Relaxed point defects in OsTe2 (Pnnm)

Each is one defect in a periodic cell, named by the atoms that it adds and removes. Nearby atoms may have rearranged, and its site needn't be the most stable one. Unless it was free, the lattice is the bulk crystal's, which may come from another functional.

One interstitial H atom (HOs16Te32, charge +1), relaxed in HSE06:
49
Lattice="-10.6409 0 0 -5.3205 -6.436 8.1439 -5.3205 6.436 8.1439" pbc="T T T"
Te -9.16 -0.867 2.033
Te -3.83 -0.853 2.034
Te -6.835 0.832 2.034
Te -1.487 0.841 2.033
Te -11.808 -2.376 4.06
Te -6.492 -2.376 4.074
Os -10.636 -0.012 4.073
Os -5.325 -0.001 4.068
Te -4.143 2.359 4.058
Te -9.471 2.328 4.161
Os -13.292 -3.225 6.09
Os -7.985 -3.223 6.112
Te -14.468 -0.855 6.096
Te -9.148 -0.861 6.113
Te -12.14 0.842 6.108
Te -6.809 0.841 6.111
Os -13.305 3.213 6.099
Os -7.971 3.211 6.12
Te -14.792 -4.107 8.05
Te -11.814 -2.369 8.131
Te -6.49 -2.37 8.135
Os -15.954 -0.004 8.139
Os -10.644 -0.004 8.145
Te -14.788 2.367 8.137
Te -9.466 2.363 8.147
Te -11.811 4.061 8.136
Te -6.487 4.06 8.15
Os -10.646 6.435 8.143
Os -5.315 6.425 8.137
Te -9.464 -4.078 8.152
Os -13.415 -3.219 10.177
Os -7.964 -3.223 10.177
H -15.023 -3.13 10.179
Te -9.137 -0.851 10.177
Te -14.445 -0.773 10.177
Te -12.105 0.873 10.177
Te -6.808 0.851 10.177
Os -13.299 3.217 10.176
Os -7.981 3.215 10.177
Te -17.131 -2.37 12.219
Te -11.815 -2.369 12.223
Os -15.953 -0.004 12.215
Os -10.644 -0.004 12.208
Te -14.786 2.367 12.217
Te -9.465 2.364 12.206
Te -19.789 -0.861 14.241
Te -17.449 0.84 14.242
Te -12.139 0.843 14.245
Te -14.467 -0.855 14.258

One interstitial H atom (HOs16Te32, charge -1), loosely relaxed in HSE06:
49
Lattice="-10.6409 0 0 -5.3205 -6.436 8.1439 -5.3205 6.436 8.1439" pbc="T T T"
Te -9.148 -0.833 2.038
Te -3.821 -0.827 2.045
Te -1.485 0.881 2.026
Te -6.774 0.887 2.068
Te -11.799 -2.338 4.044
Te -6.494 -2.351 4.077
Os -10.627 0.03 4.066
Os -5.316 0.01 4.09
Te -9.458 2.399 4.072
Te -4.145 2.388 4.085
Os -13.256 -3.177 6.063
Os -8.004 -3.2 6.09
Te -14.468 -0.844 6.124
Te -9.146 -0.838 6.108
Te -12.131 0.871 6.103
Te -6.811 0.868 6.119
Os -13.291 3.244 6.109
Os -7.983 3.236 6.114
Os -10.617 -6.405 8.143
H -13.284 -5.385 8.143
Te -14.555 -4.228 8.142
Te -9.455 -4.039 8.142
Te -6.452 -2.39 8.143
Te -11.793 -2.337 8.142
Os -10.634 0.026 8.142
Os -15.953 0.05 8.142
Te -14.782 2.4 8.142
Te -9.473 2.392 8.142
Te -11.807 4.103 8.142
Te -6.503 4.073 8.142
Os -5.363 6.409 8.142
Os -13.258 -3.175 10.22
Os -8.005 -3.199 10.195
Te -14.465 -0.84 10.161
Te -9.142 -0.835 10.176
Te -12.128 0.874 10.181
Te -6.809 0.871 10.165
Os -13.291 3.246 10.175
Os -7.983 3.237 10.17
Te -17.136 -2.35 12.208
Te -11.799 -2.338 12.239
Os -15.957 0.011 12.194
Os -10.626 0.03 12.218
Te -14.785 2.388 12.199
Te -9.457 2.399 12.211
Te -19.791 -0.836 14.247
Te -14.464 -0.83 14.24
Te -17.417 0.883 14.217
Te -12.127 0.878 14.257

One interstitial H atom (HOs16Te32, atomic moments summing to 0.6 μB), relaxed in HSE06:
49
Lattice="-10.6409 0 0 -5.3205 -6.436 8.1439 -5.3205 6.436 8.1439" pbc="T T T"
Te -9.167 -0.87 2.032
Te -3.838 -0.859 2.033
Te -6.826 0.833 2.035
Te -1.48 0.845 2.035
Te -11.816 -2.37 4.06
Te -6.5 -2.37 4.073
Os -10.636 -0.013 4.072
Os -5.324 -0.004 4.069
Te -4.132 2.35 4.059
Te -9.461 2.322 4.16
Os -13.291 -3.224 6.088
Os -7.985 -3.221 6.108
Te -14.474 -0.857 6.098
Te -9.156 -0.862 6.113
Te -12.131 0.849 6.108
Te -6.798 0.847 6.111
Os -13.306 3.214 6.101
Os -7.972 3.212 6.121
Te -14.782 -4.112 8.049
Te -11.825 -2.363 8.131
Te -6.502 -2.363 8.134
Os -15.955 -0.004 8.141
Os -10.645 -0.004 8.145
Te -14.779 2.361 8.138
Te -9.458 2.358 8.147
Te -11.821 4.067 8.135
Te -6.497 4.068 8.149
Os -10.646 6.433 8.142
Os -5.318 6.425 8.139
Te -9.452 -4.087 8.15
Os -13.415 -3.216 10.176
Os -7.966 -3.223 10.176
H -15.021 -3.129 10.178
Te -9.147 -0.857 10.177
Te -14.453 -0.779 10.177
Te -12.098 0.874 10.179
Te -6.803 0.853 10.178
Os -13.296 3.217 10.176
Os -7.983 3.214 10.176
Te -17.143 -2.364 12.219
Te -11.826 -2.363 12.222
Os -15.953 -0.005 12.214
Os -10.643 -0.004 12.21
Te -14.776 2.36 12.215
Te -9.456 2.358 12.206
Te -19.797 -0.863 14.244
Te -17.44 0.847 14.241
Te -12.132 0.849 14.246
Te -14.474 -0.857 14.259
